Relaxed structures: Fm-3m Co(111) on P63/mmc BN(0001)

7 cells of Co(111) on 7 of BN(0001), with [1-32] along [5-4-10]; the film is strained by +1.0% and +1.0% in the plane and −1.1% along its normal. The learned potential PET-MAD placed the film on the substrate, for up to three pairs of terminations. DFT then relaxed up to 6 Å on each side of the interface, with the rest of the substrate held and the rest of the film rigid, and the same atoms of each slab alone.

The interface (B42Co42N42), relaxed in r2SCAN+rVV10:
126
Lattice="-1.2511 6.5011 0 -5.0046 -4.3341 0 0 0 43.2" pbc="T T F"
B -4.988 -2.889 7.118
N -4.988 -1.444 7.118
N -2.486 -1.444 7.118
B -3.737 -0.722 7.118
B -1.234 -0.722 7.118
N -3.737 0.723 7.118
N -1.235 0.723 7.118
B -4.988 1.445 7.118
B -2.486 1.445 7.118
N -4.988 2.89 7.118
N -2.486 2.89 7.118
B -3.737 3.612 7.118
B -1.234 3.612 7.118
N -1.235 5.057 7.118
N -5.014 -2.898 10.441
B -5.014 -1.454 10.441
B -2.512 -1.454 10.441
N -3.763 -0.732 10.441
N -1.261 -0.731 10.441
B -3.763 0.713 10.441
B -1.261 0.713 10.441
N -5.014 1.436 10.441
N -2.512 1.436 10.441
B -5.014 2.88 10.441
B -2.512 2.88 10.441
N -3.763 3.603 10.441
N -1.261 3.603 10.441
B -1.261 5.047 10.441
B -5.005 -2.889 13.81
N -5.005 -1.445 13.81
N -2.502 -1.445 13.81
B -3.753 -0.722 13.81
B -1.251 -0.722 13.81
N -3.753 0.722 13.81
N -1.251 0.722 13.81
B -5.005 1.445 13.81
B -2.502 1.445 13.81
N -5.005 2.889 13.81
N -2.502 2.889 13.81
B -3.753 3.612 13.81
B -1.251 3.612 13.81
N -1.251 5.056 13.81
N -5.005 -2.889 17.045
B -5.005 -1.445 17.045
B -2.502 -1.445 17.045
N -3.753 -0.722 17.045
N -1.251 -0.722 17.045
B -3.753 0.722 17.045
B -1.251 0.722 17.045
N -5.005 1.445 17.045
N -2.502 1.445 17.045
B -5.005 2.889 17.045
B -2.502 2.889 17.045
N -3.753 3.612 17.045
N -1.251 3.612 17.045
B -1.251 5.056 17.045
B -4.997 -2.858 20.239
N -4.997 -1.414 20.239
N -2.495 -1.413 20.238
B -3.746 -0.691 20.239
B -1.244 -0.691 20.239
N -3.746 0.754 20.239
N -1.244 0.753 20.238
B -4.997 1.476 20.24
B -2.495 1.476 20.239
N -4.997 2.921 20.239
N -2.495 2.921 20.239
B -3.746 3.643 20.239
B -1.244 3.643 20.239
N -1.244 5.088 20.24
N -4.996 -2.831 23.368
B -4.996 -1.386 23.399
B -2.495 -1.386 23.386
N -3.744 -0.661 23.394
N -1.244 -0.664 23.37
B -3.746 0.783 23.399
B -1.243 0.781 23.373
N -4.999 1.504 23.398
N -2.495 1.505 23.368
B -4.997 2.948 23.387
B -2.494 2.949 23.387
N -3.746 3.67 23.366
N -1.241 3.669 23.398
B -1.244 5.115 23.402
Co -3.907 -2.576 26.492
Co -3.544 -0.113 26.475
Co -1.221 0.831 26.499
Co -5.499 1.456 26.471
Co -3.185 2.374 26.492
Co -0.877 3.312 26.472
Co -2.828 4.861 26.491
Co -5.334 -2.365 28.4
Co -3.007 -1.442 28.401
Co -0.679 -0.514 28.399
Co -4.975 0.106 28.388
Co -2.655 1.03 28.401
Co -4.619 2.583 28.4
Co -2.294 3.51 28.4
Co -4.805 -3.715 30.425
Co -4.448 -1.239 30.424
Co -2.123 -0.312 30.425
Co -4.091 1.236 30.424
Co -1.768 2.165 30.425
Co -3.733 3.713 30.425
Co -1.408 4.642 30.424
Co -3.912 -2.582 32.421
Co -3.555 -0.106 32.421
Co -1.231 0.823 32.421
Co -5.521 1.442 32.421
Co -3.197 2.371 32.421
Co -0.874 3.3 32.421
Co -2.84 4.848 32.421
Co -5.342 -2.376 34.42
Co -3.019 -1.447 34.42
Co -0.695 -0.518 34.42
Co -4.985 0.101 34.42
Co -2.661 1.03 34.42
Co -4.627 2.578 34.42
Co -2.304 3.506 34.42
Co -4.806 -3.717 36.419
Co -4.449 -1.241 36.419
Co -2.125 -0.312 36.419
Co -4.091 1.236 36.419
Co -1.768 2.165 36.419
Co -3.734 3.713 36.419
Co -1.41 4.641 36.419

The strained slab of Fm-3m Co(111) alone (Co42), relaxed in r2SCAN+rVV10:
42
Lattice="-1.2511 6.5011 0 -5.0046 -4.3341 0 0 0 23.04" pbc="T T F"
Co -3.899 -2.573 6.564
Co -3.542 -0.096 6.564
Co -1.218 0.833 6.564
Co -5.508 1.452 6.564
Co -3.184 2.381 6.564
Co -0.861 3.309 6.564
Co -2.827 4.857 6.564
Co -5.329 -2.368 8.491
Co -3.006 -1.439 8.491
Co -0.682 -0.51 8.491
Co -4.972 0.109 8.491
Co -2.648 1.038 8.491
Co -4.614 2.585 8.491
Co -2.291 3.514 8.491
Co -4.798 -3.712 10.52
Co -4.441 -1.235 10.52
Co -2.117 -0.306 10.52
Co -4.083 1.242 10.52
Co -1.76 2.17 10.52
Co -3.726 3.718 10.52
Co -1.403 4.647 10.52
Co -3.904 -2.576 12.519
Co -3.546 -0.1 12.519
Co -1.223 0.829 12.519
Co -5.512 1.448 12.519
Co -3.189 2.377 12.519
Co -0.865 3.305 12.519
Co -2.831 4.853 12.519
Co -5.334 -2.37 14.518
Co -3.01 -1.441 14.518
Co -0.687 -0.513 14.518
Co -4.976 0.106 14.518
Co -2.653 1.035 14.518
Co -4.619 2.583 14.518
Co -2.295 3.512 14.518
Co -4.797 -3.712 16.517
Co -4.44 -1.235 16.517
Co -2.116 -0.306 16.517
Co -4.082 1.242 16.517
Co -1.759 2.17 16.517
Co -3.725 3.718 16.517
Co -1.401 4.647 16.517
